Relaxed structures from a DFT study of Sb on Ge's site at the Lomer edge dislocation in Ge (Fd-3m)

They can include metastable forms and reference structures, such as a clean host or a free molecule. Learned potentials proposed many of the starting structures, and made any amorphous part.

The defect in the dipole's cell (Ge559Sb, net moment 0.8 μB), relaxed in r2SCAN:
560
Lattice="19.962 -20.1924 -2.0262 19.9653 20.1924 1.9898 0 0 16.0607" pbc="T T T"
Ge 26.394 -4.981 -0.05
Ge 30.634 -4.813 -0.063
Ge 20.05 -18.035 -0.018
Ge 22.155 -16.592 -0.02
Ge 18.173 -16.549 -0.017
Ge 20.489 -12.274 -0.018
Ge 24.503 -12.276 -0.023
Ge 16.585 -12.213 -0.014
Ge 12.657 -12.086 -0.012
Ge 26.573 -10.854 -0.026
Ge 10.643 -10.763 -0.01
Ge 14.662 -10.765 -0.013
Ge 18.559 -10.795 -0.015
Ge 22.501 -10.827 -0.022
Ge 8.651 -6.773 -0.008
Ge 12.646 -6.771 -0.011
Ge 16.522 -6.609 -0.013
Ge 20.395 -6.498 -0.019
Ge 24.419 -6.471 -0.029
Ge 28.563 -6.324 -0.025
Ge 32.684 -6.333 -0.039
Ge 10.647 -5.474 -0.009
Ge 6.787 -5.264 -0.008
Ge 14.51 -5.264 -0.012
Ge 18.359 -5.058 -0.016
Ge 22.335 -5.039 -0.023
Ge 34.83 -4.962 -0.038
Ge 9.404 -1.311 -0.009
Ge 11.896 -1.31 -0.01
Ge 5.642 -0.822 -0.004
Ge 15.655 -0.821 -0.015
Ge 1.611 -0.746 -0.002
Ge 19.676 -0.747 -0.02
Ge 23.693 -0.693 -0.033
Ge 37.501 -0.692 -0.038
Ge 33.403 -0.549 -0.044
Ge 19.69 -19.443 1.991
Ge 22.336 -15.158 1.988
Ge 18.355 -15.132 1.991
Ge 20.395 -13.7 1.989
Ge 24.428 -13.742 1.985
Ge 16.516 -13.584 1.994
Ge 10.646 -9.427 1.998
Ge 14.663 -9.425 1.995
Ge 18.56 -9.401 1.992
Ge 22.5 -9.376 1.987
Ge 26.571 -9.353 1.982
Ge 30.614 -9.344 1.979
Ge 8.633 -8.103 2
Ge 12.659 -8.102 1.996
Ge 16.589 -7.98 1.994
Ge 20.491 -7.924 1.99
Ge 24.503 -7.929 1.984
Ge 28.588 -7.84 1.981
Ge 10.649 -4.173 1.998
Ge 6.876 -3.904 2
Ge 14.424 -3.903 1.996
Ge 18.17 -3.642 1.991
Ge 22.132 -3.612 1.987
Ge 26.129 -3.577 1.981
Ge 34.996 -3.51 1.975
Ge 30.808 -3.349 1.979
Ge 8.877 -2.598 1.998
Ge 12.421 -2.599 1.998
Ge 5.199 -2.218 2.003
Ge 16.1 -2.216 1.993
Ge 20.041 -2.149 1.99
Ge 24.018 -2.093 1.987
Ge 37.173 -2.109 1.972
Sb 28.27 -1.983 1.988
Ge 33.059 -1.959 1.975
Ge 8.279 1.97 2.002
Ge 13.018 1.971 1.995
Ge 4.109 2.112 2.006
Ge 17.179 2.115 1.99
Ge 21.187 2.161 1.987
Ge 25.129 2.245 1.983
Ge 36.064 2.224 1.974
Ge 28.823 2.607 1.978
Ge 32.377 2.6 1.978
Ge 10.648 3.24 1.999
Ge 6.307 3.494 2.002
Ge 14.986 3.5 1.994
Ge 19.088 3.611 1.99
Ge 23.055 3.659 1.986
Ge 26.822 3.914 1.981
Ge 34.382 3.904 1.978
Ge 30.603 4.175 1.979
Ge 8.624 7.822 2
Ge 12.672 7.824 1.996
Ge 16.751 7.922 1.993
Ge 20.759 7.928 1.988
Ge 24.664 7.985 1.984
Ge 28.595 8.105 1.981
Ge 10.649 9.331 1.997
Ge 14.684 9.343 1.994
Ge 18.75 9.376 1.99
Ge 22.691 9.403 1.985
Ge 26.59 9.427 1.983
Ge 24.741 13.584 1.984
Ge 16.838 13.736 1.991
Ge 20.866 13.701 1.989
Ge 22.904 15.135 1.987
Ge 18.926 15.159 1.99
Ge 20.05 -18.035 3.998
Ge 22.156 -16.592 3.995
Ge 18.173 -16.548 3.999
Ge 20.489 -12.274 3.997
Ge 24.503 -12.276 3.993
Ge 16.585 -12.213 4.001
Ge 12.657 -12.087 4.003
Ge 26.573 -10.854 3.991
Ge 10.644 -10.763 4.005
Ge 14.661 -10.765 4.002
Ge 18.559 -10.795 4
Ge 22.501 -10.827 3.995
Ge 8.651 -6.773 4.007
Ge 12.646 -6.771 4.004
Ge 16.522 -6.608 4.002
Ge 20.395 -6.498 3.998
Ge 24.417 -6.474 3.999
Ge 28.562 -6.322 3.985
Ge 32.685 -6.333 3.994
Ge 10.647 -5.474 4.006
Ge 6.787 -5.264 4.008
Ge 14.51 -5.264 4.003
Ge 18.359 -5.058 3.999
Ge 22.335 -5.039 3.998
Ge 26.392 -4.983 4.014
Ge 34.83 -4.962 3.988
Ge 30.635 -4.813 4.02
Ge 9.404 -1.311 4.007
Ge 11.896 -1.31 4.006
Ge 5.642 -0.822 4.012
Ge 15.655 -0.82 4.001
Ge 1.611 -0.746 4.014
Ge 19.676 -0.747 3.999
Ge 23.693 -0.694 4.007
Ge 37.501 -0.691 3.981
Ge 33.403 -0.549 3.995
Ge 7.87 0.555 4.01
Ge 13.428 0.558 4.003
Ge 3.766 0.694 4.014
Ge 17.526 0.702 3.998
Ge 21.549 0.76 3.997
Ge 35.629 0.829 3.984
Ge 25.535 0.862 4.005
Ge 29.366 1.34 3.994
Ge 31.859 1.31 3.987
Ge 10.648 4.774 4.006
Ge 6.439 4.956 4.01
Ge 14.853 4.959 4.002
Ge 18.91 5.041 3.998
Ge 22.883 5.071 3.996
Ge 26.739 5.272 3.991
Ge 34.469 5.266 3.985
Ge 30.606 5.478 3.987
Ge 8.598 6.305 4.008
Ge 12.697 6.309 4.005
Ge 16.822 6.458 4.001
Ge 20.847 6.504 3.996
Ge 24.726 6.614 3.991
Ge 28.608 6.775 3.99
Ge 32.605 6.774 3.985
Ge 14.69 10.843 4.003
Ge 18.756 10.825 3.999
Ge 22.696 10.797 3.993
Ge 26.594 10.767 3.991
Ge 24.669 12.214 3.992
Ge 16.755 12.273 4.001
Ge 20.767 12.275 3.996
Ge 12.678 12.356 4.004
Ge 19.119 16.59 3.999
Ge 23.093 16.552 3.995
Ge 21.218 18.039 3.996
Ge 27.773 -0.464 4.123
Ge 19.687 -19.444 6.005
Ge 22.336 -15.158 6.003
Ge 18.356 -15.132 6.007
Ge 20.395 -13.7 6.005
Ge 24.428 -13.742 6
Ge 16.517 -13.583 6.009
Ge 10.646 -9.426 6.013
Ge 14.663 -9.424 6.009
Ge 18.56 -9.401 6.008
Ge 22.498 -9.377 6.004
Ge 26.574 -9.351 5.998
Ge 30.611 -9.341 5.995
Ge 8.633 -8.103 6.015
Ge 12.659 -8.102 6.011
Ge 16.589 -7.979 6.009
Ge 20.49 -7.924 6.006
Ge 24.502 -7.933 6.007
Ge 28.587 -7.831 5.999
Ge 10.649 -4.173 6.013
Ge 6.875 -3.903 6.015
Ge 14.426 -3.902 6.011
Ge 18.176 -3.642 6.006
Ge 22.149 -3.607 6.004
Ge 26.25 -3.5 6.004
Ge 34.961 -3.497 5.993
Ge 30.622 -3.238 5.999
Ge 8.877 -2.598 6.014
Ge 12.422 -2.599 6.013
Ge 5.197 -2.219 6.019
Ge 16.103 -2.217 6.008
Ge 20.05 -2.152 6.006
Ge 24.058 -2.111 6.009
Ge 37.155 -2.11 5.988
Ge 28.23 -1.985 6.035
Ge 32.991 -1.971 5.996
Ge 8.28 1.97 6.018
Ge 13.018 1.971 6.011
Ge 4.109 2.112 6.022
Ge 17.179 2.115 6.006
Ge 21.188 2.162 6.006
Ge 25.125 2.242 6.019
Ge 36.065 2.225 5.992
Ge 28.83 2.618 6.007
Ge 32.378 2.6 5.997
Ge 10.648 3.239 6.014
Ge 6.307 3.494 6.018
Ge 14.986 3.5 6.01
Ge 19.089 3.611 6.006
Ge 23.056 3.66 6.007
Ge 26.82 3.911 5.999
Ge 34.382 3.904 5.993
Ge 30.611 4.182 5.999
Ge 8.624 7.822 6.015
Ge 12.673 7.824 6.013
Ge 16.751 7.922 6.008
Ge 20.759 7.928 6.004
Ge 24.664 7.984 6
Ge 28.596 8.106 5.997
Ge 10.649 9.331 6.015
Ge 14.684 9.343 6.012
Ge 18.75 9.375 6.007
Ge 22.692 9.403 6.001
Ge 26.591 9.427 5.999
Ge 24.741 13.585 5.999
Ge 16.838 13.736 6.01
Ge 20.866 13.701 6.005
Ge 22.904 15.135 6.002
Ge 18.926 15.159 6.007
Ge 20.05 -18.036 8.013
Ge 18.172 -16.55 8.013
Ge 22.155 -16.592 8.01
Ge 20.489 -12.274 8.013
Ge 24.504 -12.275 8.008
Ge 16.585 -12.212 8.017
Ge 12.659 -12.083 8.019
Ge 26.574 -10.853 8.006
Ge 10.644 -10.762 8.021
Ge 14.663 -10.763 8.018
Ge 18.559 -10.795 8.015
Ge 22.5 -10.828 8.011
Ge 8.65 -6.772 8.023
Ge 12.646 -6.771 8.019
Ge 16.522 -6.608 8.017
Ge 20.397 -6.496 8.012
Ge 24.427 -6.46 8.008
Ge 28.558 -6.312 8.004
Ge 32.663 -6.311 8.001
Ge 10.647 -5.474 8.021
Ge 6.786 -5.264 8.023
Ge 14.51 -5.264 8.019
Ge 18.36 -5.059 8.014
Ge 22.338 -5.039 8.012
Ge 26.399 -4.964 8.009
Ge 34.82 -4.959 8
Ge 30.609 -4.779 8.005
Ge 9.404 -1.311 8.021
Ge 11.896 -1.31 8.021
Ge 5.641 -0.822 8.027
Ge 15.658 -0.821 8.016
Ge 1.609 -0.746 8.029
Ge 19.683 -0.748 8.013
Ge 23.711 -0.694 8.013
Ge 37.497 -0.691 7.996
Ge 33.391 -0.551 8.001
Ge 27.814 -0.55 8.022
Ge 7.87 0.555 8.025
Ge 13.43 0.557 8.018
Ge 3.765 0.694 8.029
Ge 17.53 0.7 8.013
Ge 21.559 0.754 8.011
Ge 25.582 0.827 8.011
Ge 35.621 0.825 7.997
Ge 29.357 1.31 8.003
Ge 31.851 1.31 8.002
Ge 10.648 4.774 8.022
Ge 6.439 4.956 8.025
Ge 14.853 4.959 8.018
Ge 18.91 5.041 8.014
Ge 22.882 5.072 8.014
Ge 26.74 5.272 8.007
Ge 34.469 5.266 8.001
Ge 30.61 5.482 8.006
Ge 8.598 6.306 8.024
Ge 12.697 6.308 8.021
Ge 16.822 6.459 8.017
Ge 20.847 6.505 8.013
Ge 24.727 6.614 8.008
Ge 28.608 6.775 8.005
Ge 32.608 6.778 8.002
Ge 14.691 10.84 8.022
Ge 18.756 10.826 8.015
Ge 22.696 10.797 8.009
Ge 26.594 10.768 8.006
Ge 24.669 12.214 8.007
Ge 16.754 12.272 8.018
Ge 20.766 12.275 8.012
Ge 12.68 12.352 8.029
Ge 19.108 16.593 8.014
Ge 23.089 16.552 8.011
Ge 21.212 18.038 8.011
Ge 19.687 -19.444 10.02
Ge 22.336 -15.158 10.018
Ge 18.355 -15.133 10.021
Ge 20.394 -13.701 10.019
Ge 24.428 -13.742 10.015
Ge 16.517 -13.584 10.024
Ge 10.646 -9.426 10.028
Ge 14.664 -9.424 10.026
Ge 18.56 -9.4 10.023
Ge 22.501 -9.374 10.017
Ge 26.573 -9.349 10.013
Ge 30.61 -9.338 10.01
Ge 8.633 -8.103 10.03
Ge 12.659 -8.102 10.027
Ge 16.589 -7.979 10.025
Ge 20.491 -7.924 10.02
Ge 24.504 -7.926 10.015
Ge 28.585 -7.831 10.011
Ge 10.649 -4.173 10.029
Ge 6.875 -3.903 10.03
Ge 14.426 -3.902 10.026
Ge 18.177 -3.641 10.021
Ge 22.154 -3.605 10.017
Ge 26.26 -3.498 10.012
Ge 34.954 -3.494 10.006
Ge 30.61 -3.238 10.009
Ge 8.877 -2.598 10.029
Ge 12.422 -2.599 10.028
Ge 5.196 -2.219 10.034
Ge 16.105 -2.217 10.023
Ge 20.053 -2.153 10.02
Ge 24.066 -2.112 10.018
Ge 37.151 -2.111 10.002
Ge 28.233 -1.974 10.015
Ge 32.982 -1.971 10.006
Ge 8.279 1.97 10.032
Ge 13.019 1.97 10.025
Ge 4.109 2.112 10.036
Ge 17.182 2.113 10.02
Ge 21.192 2.159 10.017
Ge 25.139 2.227 10.014
Ge 36.063 2.223 10.005
Ge 28.831 2.604 10.009
Ge 32.378 2.6 10.009
Ge 10.649 3.239 10.029
Ge 6.307 3.494 10.033
Ge 14.987 3.499 10.025
Ge 19.092 3.608 10.02
Ge 23.066 3.65 10.017
Ge 26.825 3.905 10.011
Ge 34.381 3.904 10.008
Ge 30.606 4.175 10.01
Ge 8.624 7.823 10.031
Ge 12.671 7.825 10.027
Ge 16.751 7.921 10.025
Ge 20.757 7.931 10.019
Ge 24.664 7.986 10.014
Ge 28.596 8.107 10.012
Ge 10.648 9.333 10.03
Ge 14.684 9.342 10.029
Ge 18.749 9.377 10.022
Ge 22.691 9.404 10.016
Ge 26.591 9.428 10.014
Ge 24.74 13.585 10.014
Ge 16.831 13.74 10.024
Ge 20.863 13.702 10.02
Ge 22.902 15.135 10.018
Ge 18.922 15.159 10.021
Ge 20.05 -18.035 12.027
Ge 22.156 -16.592 12.025
Ge 18.173 -16.549 12.028
Ge 20.489 -12.274 12.027
Ge 24.503 -12.275 12.022
Ge 16.585 -12.213 12.032
Ge 12.657 -12.087 12.034
Ge 26.574 -10.853 12.019
Ge 10.644 -10.763 12.036
Ge 14.661 -10.765 12.033
Ge 18.559 -10.796 12.03
Ge 22.5 -10.827 12.023
Ge 8.65 -6.772 12.038
Ge 12.646 -6.771 12.034
Ge 16.522 -6.608 12.032
Ge 20.397 -6.496 12.027
Ge 24.426 -6.461 12.021
Ge 28.558 -6.312 12.017
Ge 32.663 -6.311 12.015
Ge 10.647 -5.474 12.036
Ge 6.786 -5.264 12.038
Ge 14.51 -5.264 12.034
Ge 18.36 -5.058 12.029
Ge 22.338 -5.039 12.024
Ge 26.399 -4.965 12.016
Ge 34.82 -4.958 12.011
Ge 30.609 -4.78 12.012
Ge 9.404 -1.311 12.037
Ge 11.896 -1.31 12.036
Ge 5.641 -0.822 12.042
Ge 15.657 -0.821 12.03
Ge 1.609 -0.746 12.044
Ge 19.682 -0.748 12.027
Ge 23.71 -0.694 12.02
Ge 37.497 -0.691 12.009
Ge 33.391 -0.551 12.01
Ge 27.814 -0.549 12.007
Ge 7.87 0.555 12.04
Ge 13.429 0.557 12.033
Ge 3.765 0.694 12.044
Ge 17.53 0.7 12.028
Ge 21.559 0.755 12.024
Ge 25.582 0.828 12.018
Ge 35.621 0.825 12.011
Ge 29.357 1.311 12.015
Ge 31.851 1.31 12.015
Ge 10.648 4.774 12.036
Ge 6.44 4.956 12.04
Ge 14.853 4.959 12.031
Ge 18.911 5.039 12.026
Ge 22.884 5.071 12.019
Ge 26.74 5.272 12.016
Ge 34.469 5.266 12.015
Ge 30.609 5.481 12.014
Ge 8.598 6.305 12.038
Ge 12.697 6.309 12.034
Ge 16.824 6.456 12.03
Ge 20.848 6.503 12.024
Ge 24.727 6.614 12.02
Ge 28.608 6.775 12.018
Ge 32.607 6.777 12.015
Ge 14.685 10.848 12.033
Ge 18.753 10.827 12.029
Ge 22.695 10.798 12.024
Ge 26.594 10.768 12.021
Ge 24.669 12.215 12.022
Ge 16.752 12.275 12.031
Ge 20.765 12.275 12.026
Ge 12.672 12.364 12.035
Ge 19.105 16.593 12.029
Ge 23.088 16.553 12.026
Ge 21.21 18.038 12.026
Ge 19.69 -19.443 14.035
Ge 22.336 -15.158 14.033
Ge 18.355 -15.132 14.036
Ge 20.395 -13.7 14.034
Ge 24.428 -13.742 14.03
Ge 16.516 -13.584 14.04
Ge 10.646 -9.427 14.043
Ge 14.663 -9.424 14.04
Ge 18.56 -9.401 14.038
Ge 22.499 -9.377 14.031
Ge 26.574 -9.351 14.027
Ge 30.611 -9.341 14.024
Ge 8.633 -8.103 14.045
Ge 12.658 -8.102 14.042
Ge 16.588 -7.98 14.039
Ge 20.49 -7.924 14.034
Ge 24.502 -7.932 14.024
Ge 28.587 -7.832 14.022
Ge 10.649 -4.173 14.044
Ge 6.875 -3.903 14.046
Ge 14.426 -3.902 14.042
Ge 18.175 -3.642 14.036
Ge 22.149 -3.607 14.03
Ge 26.25 -3.499 14.018
Ge 34.961 -3.496 14.018
Ge 30.622 -3.24 14.017
Ge 8.877 -2.598 14.044
Ge 12.422 -2.599 14.043
Ge 5.197 -2.219 14.049
Ge 16.103 -2.217 14.038
Ge 20.05 -2.152 14.034
Ge 24.057 -2.109 14.026
Ge 37.155 -2.11 14.016
Ge 28.229 -1.985 13.994
Ge 32.991 -1.971 14.016
Ge 8.28 1.97 14.047
Ge 13.018 1.971 14.04
Ge 17.179 2.115 14.034
Ge 21.188 2.161 14.029
Ge 25.126 2.241 14.011
Ge 36.065 2.224 14.017
Ge 28.83 2.617 14.012
Ge 32.378 2.6 14.021
Ge 10.648 3.239 14.044
Ge 6.307 3.494 14.047
Ge 14.986 3.5 14.039
Ge 19.089 3.61 14.035
Ge 23.056 3.659 14.027
Ge 26.82 3.911 14.024
Ge 34.382 3.904 14.023
Ge 30.61 4.181 14.021
Ge 8.624 7.823 14.045
Ge 12.672 7.825 14.042
Ge 16.752 7.921 14.036
Ge 20.759 7.928 14.032
Ge 24.664 7.984 14.028
Ge 28.596 8.106 14.026
Ge 10.648 9.333 14.042
Ge 14.684 9.342 14.038
Ge 18.75 9.375 14.035
Ge 22.691 9.403 14.03
Ge 26.591 9.427 14.028
Ge 24.74 13.585 14.03
Ge 16.831 13.74 14.038
Ge 20.863 13.702 14.035
Ge 22.902 15.135 14.032
Ge 18.922 15.159 14.036
Ge 4.109 2.112 14.051
Ge 27.773 -0.471 15.911
Ge 13.428 0.558 16.048
Ge 17.526 0.701 16.042
Ge 21.549 0.76 16.038
Ge 35.628 0.829 16.025
Ge 25.538 0.86 16.025
Ge 29.364 1.338 16.023
Ge 31.858 1.311 16.031
Ge 14.853 4.959 16.047
Ge 18.91 5.041 16.042
Ge 22.883 5.071 16.037
Ge 26.739 5.272 16.032
Ge 34.469 5.266 16.031
Ge 30.607 5.478 16.032
Ge 12.697 6.308 16.049
Ge 16.822 6.459 16.046
Ge 20.847 6.504 16.041
Ge 24.726 6.614 16.036
Ge 28.608 6.775 16.034
Ge 32.605 6.775 16.032
Ge 14.691 10.84 16.045
Ge 18.756 10.825 16.043
Ge 22.696 10.797 16.038
Ge 26.594 10.767 16.036
Ge 24.669 12.214 16.037
Ge 16.755 12.272 16.044
Ge 20.766 12.274 16.041
Ge 12.68 12.352 16.04
Ge 19.108 16.593 16.043
Ge 23.089 16.552 16.041
Ge 21.212 18.038 16.041
Ge 7.87 0.555 16.055
Ge 3.766 0.694 16.059
Ge 10.648 4.774 16.051
Ge 6.439 4.956 16.055
Ge 8.597 6.306 16.053
